Relaxed point defects in Mg3BN3 (P63/mmc)

Each is one defect in a periodic cell, named by the atoms that it adds and removes. Nearby atoms may have rearranged, and its site needn't be the most stable one. Unless it was free, the lattice is the bulk crystal's, which may come from another functional.

One interstitial Br atom (B14BrMg42N42, net moment 1 μB), relaxed in r2SCAN with the lattice free:
99
Lattice="8.8923 -3.0659 0.0226 1.7529 -9.2719 0.0809 0.0085 0.1422 -16.0777" pbc="T T T"
B 7.18 -6.083 -16.023
B 1.787 -2.962 -16.002
B 8.799 -9.103 -15.944
B 5.238 -3.197 -15.898
N 8.816 -3.191 -14.757
N 5.317 -9.301 -14.705
Br 3.377 -6.56 -14.661
N 7.159 -6.217 -14.689
N 1.785 -3.049 -14.661
N 8.789 -9.205 -14.608
N 5.47 -2.946 -14.514
Mg 3.626 -3.957 -14.112
Mg 1.76 -0.956 -14.058
Mg 7.05 -10.234 -13.983
Mg 8.926 -7.175 -13.991
Mg 7.121 -4.185 -14.02
Mg 5.638 -7.394 -13.913
Mg 10.13 -10.595 -13.84
Mg 5.362 -3.043 -12.198
Mg 1.8 -3.075 -12.067
Mg 3.502 -6.215 -11.988
N 3.573 -4.119 -12.047
N 7.112 -4.107 -11.955
N 1.781 -1.021 -11.997
N 7.084 -10.256 -11.906
N 1.664 -7.252 -11.899
N 5.361 -7.212 -11.924
N 8.904 -7.15 -11.932
Mg 5.301 -9.272 -11.777
Mg 8.826 -9.187 -11.83
Mg 7.125 -6.139 -11.847
Mg 8.888 -3.106 -11.803
Mg 3.594 -4.076 -10.004
Mg 1.784 -1.065 -9.954
Mg 7.104 -10.325 -9.874
Mg 1.742 -7.176 -9.886
Mg 5.322 -7.166 -9.902
Mg 8.928 -7.132 -9.888
Mg 7.032 -4.058 -9.921
N 3.538 -6.139 -9.362
N 8.886 -3.06 -9.384
N 5.302 -9.248 -9.34
N 8.858 -9.202 -9.262
N 7.105 -6.123 -9.292
N 1.813 -3.076 -9.301
N 5.313 -3.051 -9.218
B 5.294 -9.225 -8
B 3.547 -6.122 -8.022
B 7.092 -6.116 -7.95
B 1.805 -3.046 -7.962
B 8.894 -3.042 -8.043
B 8.854 -9.202 -7.921
B 5.311 -3.04 -7.88
N 5.29 -9.2 -6.663
N 3.549 -6.116 -6.685
N 8.897 -3.02 -6.704
N 8.855 -9.206 -6.58
N 7.083 -6.113 -6.609
N 1.783 -3.017 -6.624
N 5.321 -3.021 -6.54
Mg 8.912 -11.268 -5.978
Mg 7.031 -8.181 -6.006
Mg 3.528 -8.148 -5.974
Mg 1.796 -5.1 -6.032
Mg 5.28 -5.114 -5.972
Mg 8.88 -5.056 -6.026
Mg 3.528 -1.929 -6.032
Mg 8.843 -9.174 -4.091
Mg 1.788 -3.011 -4.071
Mg 5.339 -2.957 -4.149
N 3.518 -8.182 -3.96
N 7.062 -8.166 -3.967
Mg 7.133 -6.125 -4.024
N 8.891 -5.064 -3.988
N 1.7 -5.045 -4.032
N 3.555 -1.971 -3.986
Mg 10.642 -12.283 -3.888
N 8.88 -11.224 -3.937
Mg 5.283 -9.189 -3.853
N 5.371 -5.023 -3.93
Mg 3.521 -6.08 -3.746
Mg 1.531 -5.019 -2.002
Mg 5.776 -4.777 -1.963
Mg 8.917 -11.122 -1.888
Mg 3.457 -8.217 -1.892
Mg 7.066 -8.148 -1.912
Mg 8.962 -5.089 -1.941
Mg 3.589 -1.99 -1.924
N 3.159 -6.227 -1.658
N 5.27 -9.159 -1.294
N 7.225 -6.099 -1.279
N 1.793 -3.011 -1.263
N 8.849 -3.041 -1.344
N 8.784 -9.125 -1.199
N 5.458 -2.682 -1.089
B 3.783 -5.437 -0.834
N 4.558 -4.594 -0.171
B 5.293 -9.296 0.04
B 8.824 -3.176 -0.008
